Relaxed structures from a DFT study of SiHBr adsorbed on Si-terminated hexagonal MoSi2(10-11)

They can include metastable forms and reference structures, such as a clean host or a free molecule. Learned potentials proposed many of the starting structures, and made any amorphous part.

A slab (BrHMo18Si43), relaxed in rev-vdW-DF2 with the first 27 atoms held:
63
Lattice="10.3614 0 0 -1.1248 10.3002 0 0 0 22.5" pbc="T T F"
Si 4.466 0.665 6
Si 9.451 2.389 6.018
Si 7.545 4.098 6
Si 2.169 5.822 6.018
Si 0.262 7.532 6
Si 5.248 9.255 6.018
Si 1.502 1.751 6.596
Si 4.58 5.184 6.596
Si 7.659 8.617 6.596
Si 7.383 1.099 7.139
Mo 5.476 2.832 7.148
Si 0.1 4.532 7.139
Mo 8.555 6.265 7.148
Si 3.179 7.965 7.139
Mo 1.273 9.699 7.148
Mo 9.818 0.487 7.717
Mo 2.536 3.92 7.717
Mo 5.614 7.354 7.717
Si 3.408 1.566 8.296
Mo 8.417 3.292 8.287
Si 6.487 4.999 8.296
Mo 1.134 6.726 8.287
Si -0.796 8.433 8.296
Mo 4.213 10.159 8.287
Si 0.491 2.657 8.839
Si 3.57 6.09 8.839
Si 6.649 9.524 8.839
Si 1.394 0.369 9.374
Si 6.37 2.092 9.418
Si 4.462 3.82 9.36
Si 9.439 5.535 9.427
Si 7.546 7.238 9.373
Si 2.166 8.968 9.419
Si 8.77 1.478 10.061
Si 1.484 4.908 10.083
Si 4.564 8.342 10.079
Mo 2.37 2.551 10.51
Mo 5.422 5.989 10.475
Mo 8.5 9.427 10.482
Si 4.262 0.841 10.623
Si 7.348 4.269 10.602
Si 0.058 7.691 10.572
Mo 6.699 0.191 11.134
Mo 9.781 3.62 11.155
Mo 2.49 7.058 11.171
Mo 5.288 3.079 11.647
Mo 8.331 6.493 11.612
Mo 1.034 9.884 11.606
Si 0.275 1.265 11.847
Si 3.39 4.719 11.852
Si 6.466 8.155 11.853
Si 7.698 2.357 12.213
Si 0.359 5.86 12.24
Si 3.452 9.243 12.218
Si 1.415 3.525 12.796
Si 6.293 5.233 12.838
Si 4.556 6.904 12.827
Si 9.355 8.602 12.826
Si 8.735 0.029 12.857
Si 2.77 1.573 12.973
Si 4.731 2.5 14.019
H 4.344 3.422 15.132
Br 5.685 0.789 15.193

A slab (BrHMo18Si43), relaxed in rev-vdW-DF2 with the first 27 atoms held:
63
Lattice="10.3614 0 0 -1.1248 10.3002 0 0 0 22.5" pbc="T T F"
Si 4.466 0.665 6
Si 9.451 2.389 6.018
Si 7.545 4.098 6
Si 2.169 5.822 6.018
Si 0.262 7.532 6
Si 5.248 9.255 6.018
Si 1.502 1.751 6.596
Si 4.58 5.184 6.596
Si 7.659 8.617 6.596
Si 7.383 1.099 7.139
Mo 5.476 2.832 7.148
Si 0.1 4.532 7.139
Mo 8.555 6.265 7.148
Si 3.179 7.965 7.139
Mo 1.273 9.699 7.148
Mo 9.818 0.487 7.717
Mo 2.536 3.92 7.717
Mo 5.614 7.354 7.717
Si 3.408 1.566 8.296
Mo 8.417 3.292 8.287
Si 6.487 4.999 8.296
Mo 1.134 6.726 8.287
Si -0.796 8.433 8.296
Mo 4.213 10.159 8.287
Si 0.491 2.657 8.839
Si 3.57 6.09 8.839
Si 6.649 9.524 8.839
Si 1.389 0.37 9.354
Si 6.378 2.091 9.429
Si 4.468 3.814 9.36
Si 9.447 5.527 9.426
Si 7.545 7.235 9.374
Si 2.16 8.948 9.404
Si 8.773 1.48 10.065
Si 1.503 4.905 10.079
Si 4.579 8.348 10.094
Si 4.228 0.795 10.549
Mo 2.384 2.542 10.504
Mo 5.426 5.985 10.491
Mo 8.463 9.429 10.5
Si 7.38 4.273 10.588
Si 0.051 7.681 10.562
Mo 6.658 0.238 11.237
Mo 9.835 3.611 11.179
Mo 2.497 7.053 11.164
Mo 8.341 6.487 11.606
Mo 1.007 9.86 11.559
Mo 5.346 3.074 11.67
Si 0.262 1.229 11.842
Si 3.399 4.71 11.851
Si 6.471 8.166 11.886
Si 7.824 2.425 12.236
Si 0.376 5.865 12.235
Si 3.394 9.206 12.239
Si 1.528 3.503 12.839
Si 6.326 5.258 12.828
Si 9.37 8.586 12.819
Si 8.733 0.034 12.908
Si 4.581 6.919 12.854
Si 2.773 1.49 12.957
Si 5.181 1.226 13.338
H 5.335 3.044 13.464
Br 5.873 1.035 15.47

A slab (BrHMo18Si43), relaxed in rev-vdW-DF2 with the first 27 atoms held:
63
Lattice="10.3614 0 0 -1.1248 10.3002 0 0 0 22.5" pbc="T T F"
Si 4.466 0.665 6
Si 9.451 2.389 6.018
Si 7.545 4.098 6
Si 2.169 5.822 6.018
Si 0.262 7.532 6
Si 5.248 9.255 6.018
Si 1.502 1.751 6.596
Si 4.58 5.184 6.596
Si 7.659 8.617 6.596
Si 7.383 1.099 7.139
Mo 5.476 2.832 7.148
Si 0.1 4.532 7.139
Mo 8.555 6.265 7.148
Si 3.179 7.965 7.139
Mo 1.273 9.699 7.148
Mo 9.818 0.487 7.717
Mo 2.536 3.92 7.717
Mo 5.614 7.354 7.717
Si 3.408 1.566 8.296
Mo 8.417 3.292 8.287
Si 6.487 4.999 8.296
Mo 1.134 6.726 8.287
Si -0.796 8.433 8.296
Mo 4.213 10.159 8.287
Si 0.491 2.657 8.839
Si 3.57 6.09 8.839
Si 6.649 9.524 8.839
Si 1.389 0.371 9.373
Si 6.368 2.103 9.417
Si 4.472 3.805 9.372
Si 9.446 5.526 9.424
Si 7.54 7.255 9.354
Si 2.157 8.966 9.428
Si 8.767 1.477 10.083
Si 1.487 4.913 10.063
Si 4.563 8.341 10.085
Mo 2.338 2.561 10.485
Mo 5.452 5.984 10.507
Mo 8.5 9.424 10.471
Si 4.26 0.824 10.573
Si 7.341 4.274 10.621
Si 0.065 7.705 10.601
Mo 9.774 3.625 11.149
Mo 6.694 0.195 11.175
Mo 2.5 7.053 11.161
Mo 5.236 3.017 11.601
Mo 8.362 6.517 11.643
Mo 1.05 9.925 11.611
Si 0.311 1.286 11.848
Si 6.467 8.159 11.849
Si 3.351 4.694 11.85
Si 7.66 2.379 12.222
Si 0.41 5.801 12.216
Si 3.441 9.292 12.242
Si 8.764 0.038 12.825
Si 3.202 1.732 12.825
Si 4.502 6.95 12.804
Si 9.372 8.667 12.838
Si 1.455 3.462 12.86
Si 5.864 5.01 12.967
Si 7.912 5.777 13.991
H 8.518 4.592 14.681
Br 7.471 7.172 15.718

A slab (BrHMo18Si43), relaxed in rev-vdW-DF2 with the first 27 atoms held:
63
Lattice="10.3614 0 0 -1.1248 10.3002 0 0 0 22.5" pbc="T T F"
Si 4.466 0.665 6
Si 9.451 2.389 6.018
Si 7.545 4.098 6
Si 2.169 5.822 6.018
Si 0.262 7.532 6
Si 5.248 9.255 6.018
Si 1.502 1.751 6.596
Si 4.58 5.184 6.596
Si 7.659 8.617 6.596
Si 7.383 1.099 7.139
Mo 5.476 2.832 7.148
Si 0.1 4.532 7.139
Mo 8.555 6.265 7.148
Si 3.179 7.965 7.139
Mo 1.273 9.699 7.148
Mo 9.818 0.487 7.717
Mo 2.536 3.92 7.717
Mo 5.614 7.354 7.717
Si 3.408 1.566 8.296
Mo 8.417 3.292 8.287
Si 6.487 4.999 8.296
Mo 1.134 6.726 8.287
Si -0.796 8.433 8.296
Mo 4.213 10.159 8.287
Si 0.491 2.657 8.839
Si 3.57 6.09 8.839
Si 6.649 9.524 8.839
Si 1.39 0.375 9.373
Si 6.358 2.107 9.432
Si 4.472 3.808 9.367
Si 9.427 5.532 9.433
Si 7.547 7.229 9.38
Si 2.164 8.977 9.426
Si 8.752 1.495 10.116
Si 1.478 4.922 10.088
Si 4.57 8.347 10.078
Mo 2.327 2.561 10.492
Mo 5.427 5.989 10.458
Mo 8.499 9.419 10.468
Si 4.271 0.847 10.588
Si 7.367 4.221 10.646
Si 0.076 7.71 10.579
Mo 6.708 0.177 11.169
Mo 9.824 3.628 11.203
Mo 2.512 7.075 11.162
Mo 5.24 3.066 11.606
Mo 8.343 6.475 11.63
Mo 1.061 9.914 11.612
Si 0.302 1.237 11.802
Si 3.412 4.743 11.811
Si 6.49 8.138 11.835
Si 0.414 5.909 12.247
Si 3.469 9.287 12.231
Si 7.534 2.315 12.407
Si 8.779 0.003 12.822
Si 3.23 1.736 12.835
Si 6.249 5.181 12.803
Si 4.564 6.907 12.814
Si 9.385 8.597 12.82
Si 1.525 3.512 12.854
Si 9.298 3.189 13.718
H 9.858 2.15 14.63
Br 8.894 4.882 15.197

A slab (BrHMo18Si43), relaxed in rev-vdW-DF2 with the first 27 atoms held:
63
Lattice="10.3614 0 0 -1.1248 10.3002 0 0 0 22.5" pbc="T T F"
Si 4.466 0.665 6
Si 9.451 2.389 6.018
Si 7.545 4.098 6
Si 2.169 5.822 6.018
Si 0.262 7.532 6
Si 5.248 9.255 6.018
Si 1.502 1.751 6.596
Si 4.58 5.184 6.596
Si 7.659 8.617 6.596
Si 7.383 1.099 7.139
Mo 5.476 2.832 7.148
Si 0.1 4.532 7.139
Mo 8.555 6.265 7.148
Si 3.179 7.965 7.139
Mo 1.273 9.699 7.148
Mo 9.818 0.487 7.717
Mo 2.536 3.92 7.717
Mo 5.614 7.354 7.717
Si 3.408 1.566 8.296
Mo 8.417 3.292 8.287
Si 6.487 4.999 8.296
Mo 1.134 6.726 8.287
Si -0.796 8.433 8.296
Mo 4.213 10.159 8.287
Si 0.491 2.657 8.839
Si 3.57 6.09 8.839
Si 6.649 9.524 8.839
Si 1.393 0.369 9.376
Si 6.368 2.112 9.439
Si 4.454 3.813 9.366
Si 9.435 5.533 9.431
Si 7.55 7.229 9.378
Si 2.163 8.967 9.427
Si 8.771 1.477 10.072
Si 1.486 4.915 10.079
Si 4.572 8.332 10.072
Mo 2.351 2.558 10.476
Mo 5.428 5.973 10.472
Mo 8.507 9.419 10.474
Si 4.274 0.841 10.587
Si 0.07 7.703 10.585
Si 7.345 4.215 10.653
Mo 6.709 0.181 11.12
Mo 9.81 3.632 11.164
Mo 2.505 7.063 11.176
Mo 8.344 6.479 11.618
Mo 1.063 9.916 11.618
Mo 5.244 3.047 11.668
Si 0.311 1.268 11.83
Si 3.384 4.72 11.84
Si 6.475 8.146 11.848
Si 0.391 5.848 12.226
Si 3.484 9.283 12.209
Si 7.815 2.321 12.383
Si 3.153 1.722 12.824
Si 1.498 3.462 12.824
Si 6.26 5.244 12.822
Si 4.546 6.909 12.811
Si 9.387 8.601 12.824
Si 7.635 10.281 12.839
Si 6.101 2.604 13.99
H 6.368 3.53 15.135
Br 5.817 0.644 15.157
